Relaxed structures: amorphous Ga50Ge20W20Si10 oxide

A learned potential made each cell by melting and quenching, and DFT then relaxed it at 0 K.

A cell of the glass, with its volume free (Ga18Ge7O68Si3W7), relaxed in r2SCAN+rVV10:
103
Lattice="11.25 0 0 0 11.25 0 0 0 11.25" pbc="T T T"
O 6.41 8.692 0.096
O 8.605 7.087 0.164
O 10.519 4.436 0.264
O 7.536 4.446 0.355
Ga 5.467 7.203 0.432
Ge 2.154 6.397 0.451
W 10.696 2.789 0.676
O 1.348 2.381 0.847
O 4.772 4.385 0.76
O 0.211 10.763 0.802
O 3.683 7.395 0.928
O 0.882 7.496 0.909
O 9.012 2.112 0.993
O 8.722 9.635 1.008
Ga 8.104 6.027 1.527
Ga 0.684 9.18 1.523
O 2.155 5.06 1.562
Ga 7.831 3.214 1.752
O 6.262 6.404 1.938
O 3.851 2.261 2.219
Ge 2.145 2.292 2.368
Ge 4.9 3.647 2.398
O 10.863 2.834 2.633
Ga 3.431 8.219 2.603
O 2.193 9.563 2.562
O 6.38 2.794 2.689
O 8.638 4.629 2.697
O 10.612 8.873 2.838
O 9.63 0.365 2.906
O 8.378 7.556 2.896
W 8.866 10.007 2.862
O 7.037 10.194 3.045
O 1.555 0.901 3.261
Ga 1.581 5.386 3.265
O 5.069 8.492 3.393
O 11.007 5.683 3.509
O 2.473 6.996 3.628
Ga 6.606 7.363 3.585
O 1.892 3.512 3.718
Ga 10.079 7.287 3.668
Ga 11.03 1.19 3.897
Ga 9.998 4.101 3.885
O 4.468 4.594 3.873
O 4.035 10.742 4.105
Ga 2.086 10.501 4.215
O 9.061 9.757 4.638
W 5.664 10.109 4.556
O 6.821 5.918 4.77
O 6.489 0.453 4.934
O 10.425 2.571 5.012
O 0.391 10.981 5.018
O 3.792 2.02 5.12
O 6.83 8.626 5.116
O 1.946 5.367 5.291
O 2.503 8.871 5.282
O 9.506 7.186 5.405
W 2.736 3.467 5.516
Ge 5.411 5.022 5.453
W 2.719 7.117 5.638
Ga 5.52 1.781 5.688
O 6.327 3.439 5.668
O 9.19 4.444 5.663
O 4.468 6.737 5.691
Ga 8.232 5.944 6.089
Ga 8.525 8.658 6.063
O 5.093 9.928 6.316
O 4.02 4.315 6.519
O 1.648 2.727 6.587
Ga 11.11 10.858 6.819
W 9.882 2.972 6.908
O 10.313 1.225 7.208
O 9.708 9.568 7.186
O 6.328 5.326 7.274
O 2.103 7.092 7.309
O 7.931 7.304 7.393
O 1.465 10.327 7.432
O 5.709 1.758 7.554
Ga 6.515 3.498 7.653
O 8.311 3.137 7.798
O 10.951 3.94 7.806
Si 5.137 9.726 7.944
O 5.16 8.174 8.323
Ga 6.375 6.869 8.353
O 3.854 10.512 8.48
O 6.392 10.576 8.531
Si 2.288 10.306 8.819
O 10.826 7.517 8.901
Ge 9.925 8.975 8.875
Ga 1.391 7.37 9.032
O 10.652 10.502 9.312
W 6.213 1.02 9.368
O 5.948 3.262 9.475
O 2.06 8.944 9.654
O 8.38 8.96 9.662
O 1.915 0.316 9.791
O 7.806 1.201 9.958
O 2.182 6.045 10.025
O 5.859 6.106 10.107
O 10.855 1.786 10.366
Ge 0.321 0.178 10.463
O 5.184 0.845 10.729
Ge 6.007 4.431 10.762
Si 8.022 8.581 11.201

A cell of the glass, with its volume free (Ga16Ge7O67Si4W7), relaxed in r2SCAN+rVV10:
101
Lattice="11.8183 0 0 0 11.8183 0 0 0 11.8183" pbc="T T T"
O 4.576 1.02 0.089
O 5.549 6.147 0.149
O 3.096 10.663 0.104
O 6.552 8.836 0.632
Ga 1.269 11.279 0.553
Ge 7.797 1.356 0.845
Ga 11.581 3.572 0.764
Ga 5.021 2.651 0.858
Ga 2.268 4.827 1.14
O 11.245 7.725 1.117
W 1.769 8.003 1.114
O 3.551 8.236 1.137
W 6.953 6.649 1.212
O 11.411 0.171 1.387
Ga 3.844 11.758 1.498
O 6.634 2.308 1.636
O 3.627 3.587 1.63
O 8.773 7.432 1.571
O 10.15 4.095 1.776
O 7.368 5.113 1.845
Ga 5.164 8.909 1.819
O 2.098 0.536 1.912
O 1.255 9.497 1.916
O 1.173 3.455 1.955
O 1.781 6.464 2.062
O 9.726 9.996 2.114
O 8.806 0.794 2.216
Ge 10.119 8.284 2.313
Ga 2.524 2.244 2.57
O 5.964 7.389 2.582
O 4.895 10.574 2.57
W 10.293 11.689 2.683
O 4.363 1.366 2.756
W 9.77 4.213 3.562
Ga 5.213 0.139 3.851
O 10.945 1.083 3.893
O 9.021 5.69 3.948
O 10.327 8.023 3.988
O 8.655 2.901 4.067
O 10.551 10.586 4.437
O 2.311 2.356 4.466
O 6.8 0.429 4.582
O 11.289 4.167 4.551
Si 9.818 9.178 5.022
O 3.835 0.012 5.141
O 8.256 9.56 5.081
Ga 7.772 1.789 5.231
Ga 10.687 0.327 5.615
W 3.234 1.561 5.797
O 8.916 0.586 6.055
O 4.609 2.507 6.179
Ga 11.807 3.807 6.269
Ga 7.763 10.846 6.324
O 10.403 8.655 6.422
O 11.559 1.995 6.459
O 7.653 3.085 6.606
O 0.03 11.394 6.837
O 1.601 4.128 7.015
O 6.095 11.074 7.014
O 10.251 4.373 7.191
O 2.173 1.206 7.274
Si 0.555 0.951 7.451
W 8.783 3.616 7.889
Ge 9.549 8.862 7.947
O 8.647 10.333 7.887
O 8.571 7.452 8.255
Ge 2.026 4.455 8.671
Ge 6.022 11.266 8.74
O 9.301 2.211 8.83
O 3.726 4.794 8.895
O 7.966 4.762 8.948
O 0.179 1.269 8.957
O 4.355 11.773 9.03
O 7.099 0.845 9.113
O 10.887 9.115 9.066
O 1.058 5.795 9.208
O 5.745 6.313 9.426
Ga 7.558 6.582 9.426
O 1.821 3.134 9.796
O 6.425 9.898 9.754
Ge 8.555 0.96 10.061
O 9.955 11.764 10.118
Si 0.846 1.927 10.264
Ge 10.601 10.181 10.413
W 4.692 5.231 10.472
O 10.707 6.485 10.467
Ga 3.56 0.12 10.607
Si 0.453 6.214 10.646
O 1.813 0.804 10.923
O 5.329 3.657 11.01
O 7.971 6.73 11.212
O 1.332 7.52 11.195
O 9.224 9.258 11.188
O 11.503 2.362 11.273
Ga 7.404 9.895 11.272
O 0.253 10.213 11.276
O 8.599 2.199 11.353
O 3.181 5.534 11.415
Ga 9.688 7.434 11.607
O 7.623 11.711 11.666
O 0.647 5.041 11.792

A cell of the glass, with its volume free (Ga18Ge7O68Si3W7), relaxed in r2SCAN+rVV10:
103
Lattice="11.3164 0 0 0 11.3164 0 0 0 11.3164" pbc="T T T"
O 9.544 7.483 0.012
Ga 2.209 7.605 0.106
O 3.095 2.586 0.226
Ga 0.295 10.422 0.229
O 8.252 1.696 0.277
Ge 8.497 0.003 0.629
Ga 3.374 0.826 0.74
Si 9.088 3.029 0.724
O 0.697 8.611 0.774
O 5.109 0.304 0.912
O 1.586 0.113 1.008
O 10.128 10.965 1.32
Ge 10.483 7.79 1.416
O 2.403 6.469 1.547
O 8.247 4.046 1.645
O 6.823 6.298 1.569
O 4.739 3.974 1.692
O 10.204 2.424 1.785
O 7.446 10.693 1.823
O 1.016 3.972 1.919
O 5.229 9.226 2.007
O 11.185 6.368 2.144
Si 5.811 10.736 2.065
Si 7.652 5.254 2.512
O 3.127 1.066 2.696
O 9.654 8.601 2.71
Ga 1.505 0.309 2.911
W 1.456 5.752 2.936
W 11.208 3.233 3.113
Ga 10.144 10.273 3.176
Ga 5.456 8.058 3.335
W 4.724 4.466 3.365
O 8.768 6.032 3.382
O 4.577 6.408 3.395
O 5.697 0.072 3.557
O 2.824 4.602 3.559
O 6.584 4.649 3.582
O 0.556 10.342 3.664
O 0.724 1.847 3.824
Ga 4.367 1.179 4.027
O 9.333 3.087 4.064
O 0.128 4.72 4.148
O 9.11 0.176 4.159
O 7.054 8.229 4.153
O 1.845 6.895 4.272
O 4.729 2.94 4.367
Ge 8.268 7.13 4.682
O 4.177 8.649 4.694
W 8.915 1.693 5.099
Ga 3.484 7.004 5.194
O 3.56 0.248 5.45
O 9.546 7.879 5.608
O 7.303 1.87 5.851
O 4.622 5.72 5.881
Ga 4.512 9.905 5.941
O 7.563 6.101 5.966
O 10.195 1.78 6.285
O 6.164 10.542 6.33
O 2.492 2.578 6.596
Ge 6.005 6.365 6.76
O 2.833 7.526 6.955
Ge 3.198 1.025 7.053
Ga 6.371 0.9 7.191
O 5.815 8.063 7.16
Ga 9.469 7.573 7.387
O 10.58 10.709 7.391
O 1.333 5.418 7.495
O 3.689 10.216 7.602
Ga 11.283 1.226 7.73
O 1.648 0.377 7.806
O 4.752 1.481 7.752
O 0.004 7.923 7.814
Ga 6.796 9.543 7.833
Ga 1.93 3.695 7.891
O 7.634 0.008 8.163
O 8.525 3.554 8.227
O 6.217 5.369 8.184
W 1.579 7.062 8.151
Ga 0.708 10.009 8.296
O 0.308 2.999 8.351
O 8.542 8.892 8.429
O 9.06 6.301 8.603
Ge 7.843 5.045 8.782
Ga 9.305 10.87 8.869
O 2.059 8.951 8.957
O 10.075 1.221 9.22
Ga 9.965 3.059 9.228
O 3.182 4.035 9.21
O 5.611 9.825 9.328
W 3.835 9.825 9.467
O 1.865 6.586 9.895
O 11.04 10.151 9.873
O 3.314 0.022 10.194
O 5.537 2.948 10.249
Ga 8.351 8.372 10.298
O 6.676 7.707 10.428
O 7.489 4.974 10.513
O 8.432 10.28 10.544
W 4.157 3.809 10.718
O 9.925 3.738 10.891
O 3.617 8.636 10.877
O 4.725 5.615 11.007
Ge 6.403 6.176 11.172

A cell of the glass, with its volume free (Ga16Ge7O64Si4W6), relaxed in r2SCAN+rVV10:
97
Lattice="10.8809 0 0 0 10.8809 0 0 0 10.8809" pbc="T T T"
O 9.096 5.488 0.047
O 6.805 4.071 0.157
O 10.734 7.787 0.204
O 2.996 6.359 0.282
Ga 1.854 7.832 0.349
O 0.973 1.413 0.365
Ga 10.038 1.775 0.429
O 6.238 6.678 0.7
O 8.985 0.487 1.245
W 2.952 4.793 1.204
Si 6.29 5.173 1.224
O 4.078 0.938 1.356
O 1.049 5.106 1.413
Ga 2.357 1.334 1.646
O 4.757 4.685 1.611
Ga 10.1 5.004 1.552
O 9.431 3.208 1.696
O 8.546 8.76 1.865
Ga 10.373 8.24 2.016
O 1.451 7.973 2.182
Ga 5.441 1.285 2.432
O 2.497 3.083 2.436
O 6.595 10.682 2.531
O 6.843 2.516 2.556
O 7.165 5.256 2.614
W 8.349 10.364 2.639
O 10.137 6.489 2.703
Si 8.38 2.719 2.936
O 10.54 9.922 2.903
O 1.54 0.847 3.202
O 2.775 5.407 3.168
Ga 1.144 6.396 3.176
O 8.938 1.309 3.591
Si 0.718 10.594 3.932
Ge 1.947 3.574 4.008
O 0.496 4.685 3.985
O 7.759 7.441 3.995
O 8.796 3.83 4.068
Ge 6.581 5.977 4.135
O 5.026 6.736 4.065
O 4.675 1.652 4.191
O 8.398 9.938 4.524
O 1.857 9.619 4.636
O 5.972 4.177 4.66
O 10.506 8.117 4.827
Ga 3.663 5.866 4.867
O 1.929 6.787 5.042
O 0.755 2.669 5.05
O 3.134 4.015 5.239
O 10.821 0.237 5.309
Ga 8.862 0.68 5.438
W 5.648 2.592 5.378
W 10.175 4.059 5.369
W 8.917 7.59 5.367
O 7.107 1.639 5.619
O 9.459 5.843 5.578
O 7.044 6.098 5.918
W 1.748 8.375 6.001
O 9.459 2.569 6.184
Ga 0.951 1.329 6.484
O 2.786 1.778 6.714
O 4.22 5.681 6.709
O 0.249 4.573 6.819
O 3.248 8.336 6.798
O 5.845 8.237 6.926
O 8.653 8.487 6.93
O 5.009 2.972 7.032
Ga 3.294 3.782 7.135
Ge 5.776 6.475 7.122
O 8.908 0.394 7.308
O 0.546 8.298 7.331
O 1.785 10.541 7.463
O 4.511 10.716 7.582
Si 3.128 0.607 7.857
O 0.344 1.914 8.137
Ga 9.38 2.052 8.162
Ge 5.473 9.395 8.207
Ge 8.607 9.72 8.27
O 9.139 4.044 8.372
O 2.053 4.062 8.45
Ge 0.15 4.535 8.619
O 6.312 5.917 8.668
O 6.991 10.182 8.679
Ga 0.868 9.508 8.795
O 10.814 6.274 8.888
O 2.987 1.266 9.291
O 10.028 9.89 9.265
O 8.241 7.862 9.518
O 5.064 8.484 9.614
Ga 1.683 2.494 9.709
Ga 6.409 7.281 9.925
O 8.777 2.074 9.959
Ga 8.266 3.935 10.025
Ge 9.638 6.936 10.006
O 2.098 9.106 10.018
O 0.192 3.638 10.152
O 2.896 3.521 10.876

A cell of the glass, with its volume free (Ga18Ge7O68Si3W7), relaxed in r2SCAN+rVV10:
103
Lattice="11.2561 0 0 0 11.2561 0 0 0 11.2561" pbc="T T T"
Ge 0.796 5.245 0.209
Ga 3.114 3.236 0.579
O 1.765 8.585 0.562
O 7.181 8.924 0.741
O 0.224 2.035 1.007
Si 8.366 2.391 1
O 11.022 6.278 1.139
O 8.9 0.892 1.212
O 2.019 4.543 1.186
O 6.766 2.361 1.343
Ga 9.33 5.348 1.273
O 10.001 8.89 1.345
O 3.294 10.446 1.641
O 4.136 2.275 1.75
O 5.998 11.137 1.737
O 9.04 3.627 1.792
Ga 0.53 9.071 1.896
Ga 9.335 10.567 1.919
O 11.143 10.864 2.253
Ga 6.618 9.535 2.439
W 5.532 1.464 2.489
Ge 0.373 1.283 2.566
O 2.036 1.327 2.943
O 9.029 6.199 2.926
O 5.522 8.211 3.031
O 8.163 10.143 3.256
O 1.501 9.23 3.459
Ga 2.741 10.938 3.506
O 4.485 0.505 3.743
O 10.473 1.768 3.809
O 6.398 2.171 3.96
O 6.984 5.09 4.236
O 3.355 6.995 4.23
W 8.385 6.208 4.567
W 4.548 8.152 4.585
O 7.973 7.925 4.68
O 3.657 9.726 4.873
Ga 6.321 3.606 5.042
O 11.027 7.85 4.974
O 10.241 10.275 4.998
O 1.437 11.162 5.022
Ge 0.698 9.388 5.119
O 6.275 10.003 5.054
Ge 10.277 0.78 5.246
Ga 8.156 9.833 5.189
O 9.818 5.542 5.501
O 8.558 0.837 5.737
Ga 4.983 11.081 5.724
O 3.842 1.286 6.047
O 4.884 4.027 6.036
O 5.211 7.618 6.183
Ga 1.888 1.209 6.27
Ge 10.968 6.737 6.324
O 11.207 1.516 6.535
O 7.535 3.236 6.489
O 2.261 3.036 6.588
O 1.184 5.906 6.616
O 7.521 6.251 6.572
O 1.557 8.915 6.605
Si 7.877 1.661 7.002
Ge 4.02 2.843 6.954
O 8.065 9.19 6.994
Ga 6.786 7.879 7.096
O 6.486 0.885 7.246
Ga 1.486 4.432 7.547
O 4.389 10.426 7.535
Ga 7.513 4.788 7.595
O 10.092 7.233 7.716
Ga 2.6 9.895 7.728
O 10.364 10.358 7.77
O 1.822 0.334 7.955
Ga 11.219 0.54 8.216
O 8.986 1.938 8.16
O 0.082 3.59 8.316
Ga 9.522 8.885 8.272
O 3.166 4.628 8.355
O 4.599 2.351 8.527
Ga 5.119 0.556 8.639
O 8.928 4.612 8.699
O 6.125 4.963 8.737
O 6.207 8.065 8.875
W 9.872 3.268 9.38
W 4.508 5.046 9.508
O 2.418 9.071 9.452
O 6.408 10.852 9.731
O 10.998 1.472 9.796
O 8.432 8.927 9.849
O 4.234 6.652 10.015
O 10.853 8.396 9.983
O 1.461 6.202 10.09
O 3.936 0.203 10.242
Ge 1.237 7.94 10.211
W 6.52 9.169 10.273
O 2.162 2.408 10.529
O 8.615 2.73 10.661
O 10.777 4.184 10.757
Si 0.95 1.441 10.928
O 4.535 4.075 11.008
O 4.729 9.129 10.957
Ga 9.414 7.876 11.138
O 1.452 11.151 11.053
W 3.141 10.16 11.154
O 8.511 6.331 11.252

A cell of the glass, with its volume free (Ga16Ge6O65Si4W7), relaxed in r2SCAN+rVV10:
98
Lattice="11.3539 0 0 0 11.3539 0 0 0 11.3539" pbc="T T T"
W 0.097 10.847 0.252
Ga 6.258 10.959 0.437
O 7.58 6.62 0.601
O 0.143 8.898 0.609
O 1.586 0.312 0.846
O 4.344 2.955 0.781
O 3.102 9.163 0.879
O 8.004 0.399 0.994
O 7.021 9.264 0.994
W 1.64 8.095 1.276
O 4.915 11.097 1.724
O 3.64 5.634 1.798
O 1.707 3.214 1.878
O 6.296 4.681 1.943
Ga 2.964 10.767 1.914
O 10.432 2.103 2.006
O 10.575 10.721 1.988
W 4.513 4.194 2.119
Si 7.377 5.925 2.092
Ga 9.275 0.688 2.342
O 1.192 7.015 2.634
O 8.767 5.449 2.662
O 1.68 9.599 2.712
W 0.491 2.732 2.985
O 6.643 7.087 2.959
Ge 5.218 0.141 3.47
O 3.454 0.398 3.559
O 0.759 0.899 3.598
O 6.176 1.579 3.552
O 4.086 3.619 3.735
O 11.121 4.235 3.667
Ga 0.369 10.427 3.662
O 8.598 0.297 4.011
O 8.644 2.815 4.001
Ga 9.31 4.496 4.113
Ga 1.213 6.898 4.519
O 5.903 10.282 4.465
O 10.334 9.77 4.639
Ge 7.485 1.797 4.741
O 1.713 2.748 4.676
Ge 6.772 6.898 4.699
O 6.591 5.128 4.807
O 2.244 5.399 4.824
Ga 2.246 0.95 4.938
O 2.398 8.134 5.083
O 10.943 7.118 5.193
O 8.305 7.56 5.201
O 1.597 10.627 5.292
O 5.45 7.553 5.568
W 2.764 3.968 5.734
W 9.429 10.918 5.722
O 9.262 5.169 5.777
Si 9.57 6.75 5.935
Ga 5.43 9.308 5.944
O 6.573 2.779 6.026
Si 6.122 4.346 6.143
Si 2.297 9.358 6.084
O 7.801 0.687 6.17
O 10.621 0.691 6.189
O 4.492 4.324 6.329
O 3.242 1.788 6.381
O 3.792 9.875 6.564
O 1.861 4.104 7.163
O 9.019 9.942 7.178
O 1.369 9.138 7.384
O 6.646 5.105 7.458
O 9.546 7.222 7.479
O 6.271 9.517 7.62
Ga 7.195 1.477 7.752
O 5.527 0.695 7.9
Ge 3.914 1.428 7.979
O 8.153 2.881 8.292
Ga 7.833 9.856 8.622
Ga 4.857 10.12 8.721
Ga 8.494 6.86 8.846
O 3.279 11.332 8.826
Ga 5.591 5.504 8.881
Ga 2.051 9.86 8.854
O 8.136 0.3 9.139
O 4.05 2.74 9.09
O 3.879 5.77 9.2
O 6.639 7.011 9.312
O 3.536 8.845 9.302
Ge 8.093 3.897 9.689
O 8.984 5.349 9.711
O 8.364 8.568 9.879
O 0.731 10.33 9.986
O 6.326 4.17 10.088
Ga 3.574 7.22 10.179
O 6.041 9.92 10.193
Ga 5.19 2.717 10.523
Ge 8.302 1.157 10.73
O 6.328 1.269 10.782
O 10.168 0.551 10.951
O 8.684 2.834 10.971
W 6.777 8.021 11.072
O 2.06 7.027 11.236
O 5.077 7.539 11.295
